Relaxed structures: P63/mmc PdTe(10-10) on Pm-3m FeCo(110)

1 cell of PdTe(10-10) on 2 of FeCo(110), with [1-210] along [1-10]; the film is strained by −0.9% and −4.1% in the plane and +3.8% along its normal. The learned potential PET-MAD placed the film on the substrate, for up to three pairs of terminations. DFT then relaxed up to 6 Å on each side of the interface, with the rest of the substrate held and the rest of the film rigid, and the same atoms of each slab alone.

The strained slab of P63/mmc PdTe(10-10) alone (8 Pd and 8 Te atoms), relaxed in r2SCAN+rVV10:
16
Lattice="0 3.9993 0 -5.6559 0 0 0 0 26.88" pbc="T T F"
Te -1.509 3.494 6.64
Pd -2.914 1.493 7.905
Pd -0.104 1.494 7.906
Te -4.337 3.494 9.016
Te -1.507 1.494 10.368
Pd -2.927 3.494 11.567
Pd -0.089 3.493 11.569
Te -4.336 1.494 12.843
Te -1.508 3.492 14.037
Pd -2.92 1.493 15.312
Pd -0.106 1.492 15.308
Te -4.344 3.493 16.539
Te -1.516 1.494 17.879
Pd -2.955 3.494 18.999
Pd -0.078 3.49 18.998
Te -4.342 1.494 20.283
